Relaxed structures from a DFT study of WOCl4 adsorbed on bare NiSi(010), in the setting Pnma, whose b is the shortest axis

They can include metastable forms and reference structures, such as a clean host or a free molecule. Learned potentials proposed many of the starting structures, and made any amorphous part.

A slab (Cl4Ni40OSi40W), relaxed in r2SCAN+rVV10 with the first 32 atoms held:
86
Lattice="10.1792 0 0 0 11.0949 0 0 0 28" pbc="T T F"
Si 4.181 0.468 5
Si 9.271 0.468 5
Si 1.636 2.305 5
Si 6.726 2.305 5
Ni 5.048 3.819 5
Ni 10.138 3.819 5
Ni 2.503 4.502 5
Ni 7.593 4.502 5
Si 4.181 6.016 5
Si 9.271 6.016 5
Si 1.636 7.853 5
Si 6.726 7.853 5
Ni 5.048 9.367 5
Ni 10.138 9.367 5
Ni 2.503 10.049 5
Ni 7.593 10.049 5
Ni 2.586 1.046 6.674
Ni 7.676 1.046 6.674
Ni 0.041 1.728 6.674
Ni 5.131 1.728 6.674
Si 3.453 3.242 6.674
Si 8.543 3.242 6.674
Si 0.908 5.079 6.674
Si 5.998 5.079 6.674
Ni 2.586 6.593 6.674
Ni 7.676 6.593 6.674
Ni 0.041 7.276 6.674
Ni 5.131 7.276 6.674
Si 3.453 8.79 6.674
Si 8.543 8.79 6.674
Si 0.908 10.627 6.674
Si 5.998 10.627 6.674
Si 4.156 5.809 8.171
Si 9.266 5.785 8.157
Si 1.642 8.059 8.159
Si 6.705 8.062 8.153
Si 9.249 0.563 8.381
Si 1.634 2.189 8.42
Si 6.719 2.19 8.429
Ni 5.029 3.697 8.385
Ni 10.118 3.695 8.388
Ni 2.445 4.367 8.408
Ni 7.564 4.361 8.402
Ni 5.003 9.504 8.378
Ni 10.101 9.486 8.361
Ni 2.489 10.173 8.373
Ni 7.564 10.169 8.373
Si 4.171 0.611 8.454
Ni 7.662 6.619 9.514
Ni 0.03 7.246 9.489
Ni 2.547 6.61 9.554
Ni 5.106 7.26 9.551
Si 5.958 5.178 9.866
Si 3.395 8.695 9.892
Si 8.504 8.69 9.858
Si 0.813 5.143 9.987
Ni 0.022 1.614 10.13
Ni 7.675 1.116 10.239
Si 3.465 3.288 10.223
Si 0.957 10.539 10.192
Si 6.079 10.579 10.193
Ni 2.537 1.114 10.269
Ni 5.115 1.683 10.322
Si 8.745 3.375 10.31
Ni 7.537 5.024 11.437
Ni 10.103 8.846 11.434
Ni 5.024 8.919 11.444
Ni 2.504 4.974 11.45
Si 4.288 6.428 11.544
Si 9.295 6.57 11.467
Si 6.769 7.379 11.533
Ni 5.01 4.198 11.575
Si 1.735 7.41 11.554
Ni 2.436 9.644 11.612
Ni 7.524 9.586 11.598
Si 9.227 11.043 11.617
Si 4.126 11.086 11.603
Si 6.766 2.783 11.656
Si 1.563 2.812 11.77
Ni 10.06 4.419 11.933
O 9.758 0.615 13.069
W 10.118 2.312 13.632
Cl 7.513 2.309 13.691
Cl 2.337 2.215 13.929
Cl 9.78 4.618 14.161
Cl 10.124 1.916 15.912

A slab (Cl4Ni40OSi40W), relaxed in r2SCAN+rVV10 with the first 32 atoms held:
86
Lattice="10.1792 0 0 0 11.0949 0 0 0 28" pbc="T T F"
Si 4.181 0.468 5
Si 9.271 0.468 5
Si 1.636 2.305 5
Si 6.726 2.305 5
Ni 5.048 3.819 5
Ni 10.138 3.819 5
Ni 2.503 4.502 5
Ni 7.593 4.502 5
Si 4.181 6.016 5
Si 9.271 6.016 5
Si 1.636 7.853 5
Si 6.726 7.853 5
Ni 5.048 9.367 5
Ni 10.138 9.367 5
Ni 2.503 10.049 5
Ni 7.593 10.049 5
Ni 2.586 1.046 6.674
Ni 7.676 1.046 6.674
Ni 0.041 1.728 6.674
Ni 5.131 1.728 6.674
Si 3.453 3.242 6.674
Si 8.543 3.242 6.674
Si 0.908 5.079 6.674
Si 5.998 5.079 6.674
Ni 2.586 6.593 6.674
Ni 7.676 6.593 6.674
Ni 0.041 7.276 6.674
Ni 5.131 7.276 6.674
Si 3.453 8.79 6.674
Si 8.543 8.79 6.674
Si 0.908 10.627 6.674
Si 5.998 10.627 6.674
Si 4.186 5.832 8.179
Si 9.249 5.837 8.193
Si 1.631 8.046 8.175
Si 6.726 8.029 8.19
Ni 2.488 10.152 8.337
Si 4.18 0.564 8.408
Si 9.288 0.581 8.441
Si 1.62 2.222 8.392
Si 6.711 2.205 8.407
Ni 5.03 3.72 8.359
Ni 10.116 3.716 8.387
Ni 2.468 4.407 8.36
Ni 7.543 4.377 8.415
Ni 5.008 9.475 8.373
Ni 10.112 9.486 8.389
Ni 7.589 10.154 8.371
Ni 2.582 6.633 9.57
Ni 7.642 6.596 9.626
Ni 0.037 7.258 9.601
Ni 5.108 7.262 9.581
Si 0.881 5.176 9.893
Si 3.386 8.746 9.949
Si 8.504 8.689 9.902
Si 5.9 5.138 9.98
Ni 2.601 1.133 10.124
Ni 7.652 1.086 10.202
Ni 5.1 1.687 10.215
Si 8.594 3.261 10.205
Si 3.525 3.37 10.181
Si 1.103 10.52 10.222
Si 6.029 10.567 10.155
Ni 0.066 1.664 10.305
Ni 7.568 4.869 11.466
Ni 2.457 5.007 11.475
Si 4.244 6.495 11.534
Ni 5.048 8.928 11.472
Ni 10.12 8.918 11.476
Si 9.27 11.077 11.533
Ni 10.091 4.188 11.591
Si 9.335 6.402 11.564
Si 1.706 7.413 11.558
Si 6.843 7.472 11.587
Ni 7.534 9.702 11.583
Si 4.213 0.049 11.686
Si 6.642 2.695 11.676
Si 1.652 2.757 11.683
Ni 4.938 4.215 11.799
Ni 2.495 9.62 11.789
O 2.309 2.237 13.139
W 3.959 1.579 13.635
Cl 6.604 1.595 13.615
Cl 2.66 10.529 13.935
Cl 4.503 3.911 13.998
Cl 4.337 1.193 15.844

A slab (Cl4Ni40OSi40W), relaxed in r2SCAN+rVV10 with the first 32 atoms held:
86
Lattice="10.1792 0 0 0 11.0949 0 0 0 28" pbc="T T F"
Si 4.181 0.468 5
Si 9.271 0.468 5
Si 1.636 2.305 5
Si 6.726 2.305 5
Ni 5.048 3.819 5
Ni 10.138 3.819 5
Ni 2.503 4.502 5
Ni 7.593 4.502 5
Si 4.181 6.016 5
Si 9.271 6.016 5
Si 1.636 7.853 5
Si 6.726 7.853 5
Ni 5.048 9.367 5
Ni 10.138 9.367 5
Ni 2.503 10.049 5
Ni 7.593 10.049 5
Ni 2.586 1.046 6.674
Ni 7.676 1.046 6.674
Ni 0.041 1.728 6.674
Ni 5.131 1.728 6.674
Si 3.453 3.242 6.674
Si 8.543 3.242 6.674
Si 0.908 5.079 6.674
Si 5.998 5.079 6.674
Ni 2.586 6.593 6.674
Ni 7.676 6.593 6.674
Ni 0.041 7.276 6.674
Ni 5.131 7.276 6.674
Si 3.453 8.79 6.674
Si 8.543 8.79 6.674
Si 0.908 10.627 6.674
Si 5.998 10.627 6.674
Si 4.196 5.866 8.212
Si 9.24 5.888 8.222
Si 1.626 7.999 8.207
Si 6.761 7.964 8.243
Si 4.157 0.507 8.344
Si 9.265 0.555 8.398
Si 1.634 2.231 8.419
Si 6.728 2.268 8.357
Ni 5.033 3.755 8.368
Ni 10.12 3.75 8.371
Ni 2.486 4.421 8.367
Ni 7.544 4.443 8.362
Ni 5.038 9.438 8.375
Ni 10.099 9.47 8.397
Ni 2.482 10.127 8.363
Ni 7.584 10.109 8.353
Ni 2.595 6.613 9.664
Ni 5.152 7.243 9.662
Ni 0.021 7.279 9.664
Ni 7.669 6.584 9.799
Si 0.881 5.173 9.914
Si 3.437 8.708 9.912
Ni 5.107 1.649 10.033
Si 8.455 8.741 10.011
Ni 7.646 1.087 10.089
Si 5.972 5.102 10.065
Si 1.014 10.599 10.144
Ni 2.601 1.129 10.246
Ni 0.011 1.724 10.206
Si 3.596 3.361 10.194
Si 8.545 3.365 10.176
Si 6.04 10.559 10.169
Si 9.229 0.064 11.491
Si 6.665 2.65 11.503
Ni 2.471 4.921 11.508
Ni 4.992 8.985 11.512
Ni 10.149 9.036 11.46
Si 1.623 2.736 11.574
Ni 10.095 4.143 11.591
Si 9.428 6.373 11.602
Si 4.238 6.461 11.58
Si 1.727 7.508 11.608
Ni 2.475 9.728 11.607
Si 4.168 0.127 11.687
Si 6.785 7.537 11.678
Ni 7.49 9.794 11.745
Ni 7.583 4.943 11.757
Ni 4.987 4.188 11.894
O 4.646 0.982 13.075
Cl 7.384 0.221 13.79
W 5.853 2.156 13.779
Cl 7.598 3.967 13.934
Cl 4.214 3.825 14.031
Cl 6.193 2.069 16.056

A slab (Cl4Ni40OSi40W), relaxed in r2SCAN+rVV10 with the first 32 atoms held:
86
Lattice="10.1792 0 0 0 11.0949 0 0 0 28" pbc="T T F"
Si 4.181 0.468 5
Si 9.271 0.468 5
Si 1.636 2.305 5
Si 6.726 2.305 5
Ni 5.048 3.819 5
Ni 10.138 3.819 5
Ni 2.503 4.502 5
Ni 7.593 4.502 5
Si 4.181 6.016 5
Si 9.271 6.016 5
Si 1.636 7.853 5
Si 6.726 7.853 5
Ni 5.048 9.367 5
Ni 10.138 9.367 5
Ni 2.503 10.049 5
Ni 7.593 10.049 5
Ni 2.586 1.046 6.674
Ni 7.676 1.046 6.674
Ni 0.041 1.728 6.674
Ni 5.131 1.728 6.674
Si 3.453 3.242 6.674
Si 8.543 3.242 6.674
Si 0.908 5.079 6.674
Si 5.998 5.079 6.674
Ni 2.586 6.593 6.674
Ni 7.676 6.593 6.674
Ni 0.041 7.276 6.674
Ni 5.131 7.276 6.674
Si 3.453 8.79 6.674
Si 8.543 8.79 6.674
Si 0.908 10.627 6.674
Si 5.998 10.627 6.674
Si 4.178 5.841 8.194
Si 9.268 5.848 8.185
Si 1.635 8.031 8.19
Si 6.716 8.029 8.198
Ni 10.127 3.737 8.334
Si 9.258 0.535 8.385
Si 4.183 0.559 8.402
Si 1.636 2.231 8.369
Si 6.732 2.208 8.428
Ni 5.033 3.715 8.385
Ni 2.463 4.39 8.402
Ni 7.562 4.41 8.362
Ni 5.014 9.483 8.42
Ni 10.096 9.457 8.36
Ni 2.495 10.139 8.361
Ni 7.569 10.144 8.354
Ni 2.561 6.598 9.594
Ni 7.675 6.633 9.624
Ni 0.023 7.255 9.599
Ni 5.107 7.265 9.624
Si 5.967 5.182 9.903
Si 0.818 5.141 9.97
Si 3.365 8.71 9.99
Si 8.499 8.754 9.96
Ni 2.562 1.089 10.135
Ni 0.067 1.68 10.086
Ni 7.711 1.119 10.234
Ni 5.108 1.657 10.229
Si 3.482 3.28 10.204
Si 8.674 3.339 10.162
Si 0.99 10.509 10.177
Si 6.183 10.526 10.246
Si 6.704 2.759 11.529
Ni 2.468 4.91 11.484
Ni 7.56 4.936 11.473
Si 1.697 7.363 11.549
Ni 5.057 8.924 11.49
Ni 10.125 8.904 11.488
Si 4.106 11.027 11.459
Si 1.552 2.687 11.642
Ni 4.993 4.175 11.591
Si 4.27 6.4 11.581
Si 9.336 6.462 11.579
Si 6.869 7.493 11.6
Si 9.351 0.151 11.696
Ni 10.035 4.211 11.769
Ni 2.403 9.601 11.819
Ni 7.641 9.717 11.783
O 1.559 1.795 13.08
Cl 9.303 3.12 13.748
W 0.14 0.925 13.86
Cl 1.588 10.108 13.972
Cl 8.081 10.737 13.964
Cl 9.994 0.824 16.127

A slab (Cl4Ni40OSi40W), relaxed in r2SCAN+rVV10 with the first 32 atoms held:
86
Lattice="10.1792 0 0 0 11.0949 0 0 0 28" pbc="T T F"
Si 4.181 0.468 5
Si 9.271 0.468 5
Si 1.636 2.305 5
Si 6.726 2.305 5
Ni 5.048 3.819 5
Ni 10.138 3.819 5
Ni 2.503 4.502 5
Ni 7.593 4.502 5
Si 4.181 6.016 5
Si 9.271 6.016 5
Si 1.636 7.853 5
Si 6.726 7.853 5
Ni 5.048 9.367 5
Ni 10.138 9.367 5
Ni 2.503 10.049 5
Ni 7.593 10.049 5
Ni 2.586 1.046 6.674
Ni 7.676 1.046 6.674
Ni 0.041 1.728 6.674
Ni 5.131 1.728 6.674
Si 3.453 3.242 6.674
Si 8.543 3.242 6.674
Si 0.908 5.079 6.674
Si 5.998 5.079 6.674
Ni 2.586 6.593 6.674
Ni 7.676 6.593 6.674
Ni 0.041 7.276 6.674
Ni 5.131 7.276 6.674
Si 3.453 8.79 6.674
Si 8.543 8.79 6.674
Si 0.908 10.627 6.674
Si 5.998 10.627 6.674
Si 4.174 5.822 8.175
Si 9.264 5.829 8.185
Si 1.63 8.039 8.183
Si 6.718 8.042 8.178
Si 4.15 0.554 8.385
Si 9.284 0.577 8.427
Si 1.649 2.197 8.438
Si 6.727 2.22 8.393
Ni 5.028 3.721 8.361
Ni 10.132 3.709 8.361
Ni 2.47 4.388 8.366
Ni 7.55 4.39 8.393
Ni 4.997 9.481 8.386
Ni 10.109 9.487 8.396
Ni 2.474 10.15 8.359
Ni 7.589 10.157 8.36
Ni 2.577 6.617 9.579
Ni 7.647 6.604 9.587
Ni 0.042 7.244 9.598
Ni 5.1 7.262 9.559
Si 0.887 5.145 9.909
Si 8.511 8.685 9.89
Si 5.902 5.16 9.963
Si 3.37 8.732 9.952
Ni 5.115 1.682 10.11
Ni 7.666 1.1 10.197
Ni 0.061 1.664 10.244
Si 3.476 3.322 10.22
Si 8.679 3.309 10.181
Si 0.968 10.573 10.23
Si 6.06 10.575 10.162
Ni 2.603 1.092 10.266
Si 6.655 2.822 11.428
Ni 7.601 4.935 11.443
Ni 5.045 8.919 11.441
Ni 2.454 4.99 11.508
Si 4.236 6.494 11.524
Si 1.687 7.437 11.543
Ni 10.083 8.951 11.465
Si 4.207 0.037 11.639
Ni 10.13 4.182 11.637
Si 9.396 6.404 11.586
Si 6.824 7.421 11.571
Ni 7.525 9.651 11.578
Si 9.172 0.098 11.708
Ni 2.43 9.674 11.739
Si 1.641 2.65 11.832
Ni 4.949 4.248 11.775
O 4.446 0.783 13.124
Cl 9.022 0.828 13.66
W 2.885 1.657 13.663
Cl 1.933 10.546 13.819
Cl 4.265 3.624 13.902
Cl 1.849 2.23 15.577

A slab (Cl4Ni40OSi40W), relaxed in rev-vdW-DF2 with the first 32 atoms held:
86
Lattice="10.2708 0 0 0 11.1947 0 0 0 28.252" pbc="T T F"
Si 4.219 0.472 5.045
Si 9.354 0.472 5.045
Si 1.651 2.326 5.045
Si 6.787 2.326 5.045
Ni 5.093 3.853 5.045
Ni 10.229 3.853 5.045
Ni 2.526 4.543 5.045
Ni 7.661 4.543 5.045
Si 4.219 6.07 5.045
Si 9.354 6.07 5.045
Si 1.651 7.924 5.045
Si 6.787 7.924 5.045
Ni 5.093 9.451 5.045
Ni 10.229 9.451 5.045
Ni 2.526 10.139 5.045
Ni 7.661 10.139 5.045
Ni 2.609 1.055 6.734
Ni 7.745 1.055 6.734
Ni 0.041 1.744 6.734
Ni 5.177 1.744 6.734
Si 3.484 3.271 6.734
Si 8.62 3.271 6.734
Si 0.916 5.125 6.734
Si 6.052 5.125 6.734
Ni 2.609 6.652 6.734
Ni 7.745 6.652 6.734
Ni 0.041 7.341 6.734
Ni 5.177 7.341 6.734
Si 3.484 8.869 6.734
Si 8.62 8.869 6.734
Si 0.916 10.723 6.734
Si 6.052 10.723 6.734
Si 9.339 5.851 8.234
Si 1.651 8.12 8.241
Si 6.754 8.119 8.235
Si 4.184 5.878 8.254
Si 9.315 0.567 8.45
Ni 5.047 9.586 8.444
Ni 10.192 9.574 8.432
Ni 2.509 10.259 8.444
Ni 7.626 10.253 8.448
Si 4.195 0.614 8.527
Si 1.635 2.211 8.49
Si 6.766 2.209 8.503
Ni 5.071 3.737 8.454
Ni 10.207 3.736 8.455
Ni 2.469 4.408 8.477
Ni 7.632 4.399 8.473
Ni 7.729 6.682 9.62
Ni 0.03 7.307 9.588
Ni 2.571 6.677 9.668
Ni 5.152 7.32 9.665
Si 6.022 5.216 9.947
Si 8.591 8.771 9.938
Si 3.441 8.785 9.976
Si 0.839 5.183 10.064
Ni 0.015 1.634 10.203
Ni 7.738 1.119 10.322
Si 3.505 3.32 10.304
Si 0.969 10.629 10.278
Si 6.122 10.667 10.276
Ni 2.556 1.124 10.351
Ni 5.159 1.694 10.404
Si 8.814 3.405 10.385
Ni 7.606 5.068 11.549
Ni 10.195 8.921 11.549
Ni 2.53 4.996 11.562
Si 9.4 6.6 11.585
Ni 5.068 9.017 11.563
Si 4.157 0.02 11.73
Ni 5.065 4.22 11.674
Si 4.342 6.453 11.677
Si 1.778 7.506 11.691
Si 6.84 7.469 11.662
Ni 2.466 9.747 11.709
Ni 7.593 9.683 11.688
Si 9.306 11.146 11.701
Si 6.83 2.799 11.751
Si 1.573 2.806 11.854
Ni 10.16 4.424 12.011
O 9.875 0.63 13.152
Cl 7.637 2.341 13.808
W 10.226 2.322 13.76
Cl 2.361 2.212 14.081
Cl 9.926 4.644 14.269
Cl 10.23 1.924 16.043

A slab (Cl4Ni40OSi40W), relaxed in vdW-DF2 with the first 32 atoms held:
86
Lattice="10.5823 0 0 0 11.5342 0 0 0 29.1088" pbc="T T F"
Si 4.347 0.486 5.198
Si 9.638 0.486 5.198
Si 1.701 2.396 5.198
Si 6.992 2.396 5.198
Ni 5.248 3.97 5.198
Ni 10.54 3.97 5.198
Ni 2.602 4.68 5.198
Ni 7.894 4.68 5.198
Si 4.347 6.254 5.198
Si 9.638 6.254 5.198
Si 1.701 8.164 5.198
Si 6.992 8.164 5.198
Ni 5.248 9.738 5.198
Ni 10.54 9.738 5.198
Ni 2.602 10.447 5.198
Ni 7.894 10.447 5.198
Ni 2.688 1.087 6.938
Ni 7.98 1.087 6.938
Ni 0.043 1.796 6.938
Ni 5.334 1.796 6.938
Si 3.59 3.37 6.938
Si 8.881 3.37 6.938
Si 0.944 5.28 6.938
Si 6.236 5.28 6.938
Ni 2.688 6.854 6.938
Ni 7.98 6.854 6.938
Ni 0.043 7.564 6.938
Ni 5.334 7.564 6.938
Si 3.59 9.138 6.938
Si 8.881 9.138 6.938
Si 0.944 11.048 6.938
Si 6.236 11.048 6.938
Si 9.602 0.491 8.648
Si 1.671 2.405 8.631
Ni 5.271 3.968 8.643
Ni 10.538 3.968 8.646
Si 4.295 6.205 8.615
Si 9.614 6.173 8.595
Si 1.678 8.222 8.625
Si 6.944 8.223 8.597
Ni 2.607 10.444 8.649
Si 4.322 0.494 8.661
Si 6.994 2.381 8.688
Ni 2.587 4.629 8.683
Ni 7.904 4.606 8.717
Ni 5.237 9.801 8.689
Ni 10.547 9.802 8.708
Ni 7.899 10.454 8.656
Ni 7.942 6.876 10.236
Ni 0.008 7.497 10.248
Si 6.211 5.366 10.311
Ni 2.625 6.894 10.31
Ni 5.275 7.532 10.283
Si 8.86 9.036 10.304
Ni 2.673 1.148 10.381
Ni 0.047 1.714 10.377
Si 3.639 3.334 10.391
Si 0.894 5.283 10.426
Si 3.529 9.092 10.402
Si 6.329 11.107 10.404
Ni 5.345 1.754 10.454
Si 9.043 3.369 10.502
Si 1.02 11.074 10.475
Ni 8.006 1.195 10.562
Ni 7.828 4.732 11.822
Ni 2.624 4.754 11.837
Ni 10.486 9.634 11.808
Ni 5.261 9.676 11.816
Si 4.334 0.241 11.914
Ni 5.2 4.112 11.882
Ni 7.855 10.279 11.894
Si 1.757 2.614 12.039
Si 9.563 6.284 12
Si 9.579 0.232 12.109
Si 4.351 6.261 12.077
Si 6.986 8.139 12.067
Si 1.655 8.157 12.065
Ni 2.554 10.326 12.091
Si 6.888 2.583 12.157
Ni 10.533 4.123 12.245
O 9.967 0.906 13.618
Cl 6.793 1.804 14.148
W 0.791 2.071 14.163
Cl 2.129 0.001 14.392
Cl 9.773 3.829 14.602
Cl 2.185 2.976 15.803

A slab (Cl4Ni40OSi40W), relaxed in rev-vdW-DF2 with the first 32 atoms held:
86
Lattice="10.2708 0 0 0 11.1947 0 0 0 28.252" pbc="T T F"
Si 4.219 0.472 5.045
Si 9.354 0.472 5.045
Si 1.651 2.326 5.045
Si 6.787 2.326 5.045
Ni 5.093 3.853 5.045
Ni 10.229 3.853 5.045
Ni 2.526 4.543 5.045
Ni 7.661 4.543 5.045
Si 4.219 6.07 5.045
Si 9.354 6.07 5.045
Si 1.651 7.924 5.045
Si 6.787 7.924 5.045
Ni 5.093 9.451 5.045
Ni 10.229 9.451 5.045
Ni 2.526 10.139 5.045
Ni 7.661 10.139 5.045
Ni 2.609 1.055 6.734
Ni 7.745 1.055 6.734
Ni 0.041 1.744 6.734
Ni 5.177 1.744 6.734
Si 3.484 3.271 6.734
Si 8.62 3.271 6.734
Si 0.916 5.125 6.734
Si 6.052 5.125 6.734
Ni 2.609 6.652 6.734
Ni 7.745 6.652 6.734
Ni 0.041 7.341 6.734
Ni 5.177 7.341 6.734
Si 3.484 8.869 6.734
Si 8.62 8.869 6.734
Si 0.916 10.723 6.734
Si 6.052 10.723 6.734
Si 4.202 5.893 8.261
Si 9.337 5.906 8.272
Si 1.633 8.091 8.268
Si 6.77 8.094 8.265
Ni 5.072 3.765 8.428
Ni 10.218 3.753 8.429
Ni 2.494 4.431 8.435
Ni 2.495 10.232 8.425
Ni 7.657 10.238 8.428
Si 4.173 0.558 8.454
Si 9.354 0.582 8.499
Si 1.646 2.221 8.506
Si 6.776 2.244 8.462
Ni 7.619 4.436 8.457
Ni 5.044 9.564 8.457
Ni 10.202 9.57 8.468
Ni 2.598 6.68 9.698
Ni 7.714 6.665 9.713
Ni 0.041 7.306 9.726
Ni 5.145 7.322 9.679
Si 0.904 5.18 9.988
Si 5.97 5.19 10.045
Si 3.413 8.819 10.033
Si 8.597 8.771 9.975
Ni 5.163 1.7 10.185
Si 6.12 10.667 10.235
Ni 2.627 1.107 10.338
Ni 7.734 1.11 10.277
Ni 0.06 1.682 10.331
Si 8.744 3.34 10.251
Si 3.515 3.352 10.297
Si 0.984 10.676 10.298
Si 6.721 2.803 11.567
Ni 7.666 4.945 11.561
Ni 2.474 5.002 11.61
Ni 5.091 9.02 11.552
Ni 10.177 9.076 11.565
Si 4.247 0.057 11.72
Ni 10.222 4.19 11.721
Si 9.487 6.412 11.716
Si 4.284 6.511 11.651
Si 1.704 7.543 11.666
Si 6.898 7.527 11.708
Ni 7.597 9.761 11.67
Si 9.248 0.121 11.807
Ni 2.46 9.787 11.829
Si 1.649 2.661 11.921
Ni 5.005 4.256 11.865
O 4.493 0.809 13.22
Cl 9.09 0.879 13.769
W 2.917 1.687 13.759
Cl 1.94 10.694 13.909
Cl 4.302 3.649 14.019
Cl 1.848 2.276 15.666

A slab (Cl4Ni40OSi40W), relaxed in vdW-DF2 with the first 32 atoms held:
86
Lattice="10.5823 0 0 0 11.5342 0 0 0 29.1088" pbc="T T F"
Si 4.347 0.486 5.198
Si 9.638 0.486 5.198
Si 1.701 2.396 5.198
Si 6.992 2.396 5.198
Ni 5.248 3.97 5.198
Ni 10.54 3.97 5.198
Ni 2.602 4.68 5.198
Ni 7.894 4.68 5.198
Si 4.347 6.254 5.198
Si 9.638 6.254 5.198
Si 1.701 8.164 5.198
Si 6.992 8.164 5.198
Ni 5.248 9.738 5.198
Ni 10.54 9.738 5.198
Ni 2.602 10.447 5.198
Ni 7.894 10.447 5.198
Ni 2.688 1.087 6.938
Ni 7.98 1.087 6.938
Ni 0.043 1.796 6.938
Ni 5.334 1.796 6.938
Si 3.59 3.37 6.938
Si 8.881 3.37 6.938
Si 0.944 5.28 6.938
Si 6.236 5.28 6.938
Ni 2.688 6.854 6.938
Ni 7.98 6.854 6.938
Ni 0.043 7.564 6.938
Ni 5.334 7.564 6.938
Si 3.59 9.138 6.938
Si 8.881 9.138 6.938
Si 0.944 11.048 6.938
Si 6.236 11.048 6.938
Si 4.3 0.487 8.633
Ni 5.254 3.971 8.648
Si 4.313 6.174 8.596
Si 9.594 6.191 8.599
Si 1.663 8.232 8.599
Si 6.964 8.226 8.613
Ni 2.598 10.449 8.636
Si 9.64 0.514 8.698
Si 1.672 2.381 8.677
Si 6.98 2.4 8.656
Ni 10.548 3.96 8.652
Ni 2.604 4.614 8.684
Ni 7.888 4.619 8.688
Ni 5.236 9.807 8.703
Ni 10.546 9.812 8.71
Ni 7.919 10.459 8.652
Ni 2.638 6.893 10.24
Ni 5.275 7.526 10.216
Si 0.934 5.333 10.329
Ni 7.937 6.883 10.291
Ni 0.009 7.516 10.257
Si 8.864 9.041 10.316
Ni 5.323 1.748 10.358
Si 8.993 3.338 10.43
Si 6.195 5.327 10.397
Si 3.515 9.086 10.371
Si 6.302 11.103 10.407
Ni 2.715 1.162 10.461
Ni 7.986 1.154 10.465
Si 3.667 3.36 10.471
Si 1.062 11.082 10.465
Ni 0.07 1.702 10.553
Ni 7.923 4.762 11.846
Ni 5.241 9.642 11.778
Ni 10.476 9.699 11.814
Si 6.957 2.679 11.915
Ni 10.563 4.085 11.944
Ni 2.571 4.779 11.863
Ni 7.833 10.282 11.885
Si 4.363 0.239 12
Si 4.302 6.342 11.998
Si 1.606 8.116 12.036
Ni 5.213 4.171 12.133
Si 9.703 6.235 12.082
Si 6.956 8.13 12.072
Ni 2.547 10.266 12.1
Si 9.511 0.296 12.154
Si 1.726 2.583 12.228
O 4.549 1.017 13.502
Cl 9.331 1.083 14.139
W 3.012 1.921 14.205
Cl 2.025 11.21 14.337
Cl 4.577 3.782 14.566
Cl 1.777 2.593 16.046
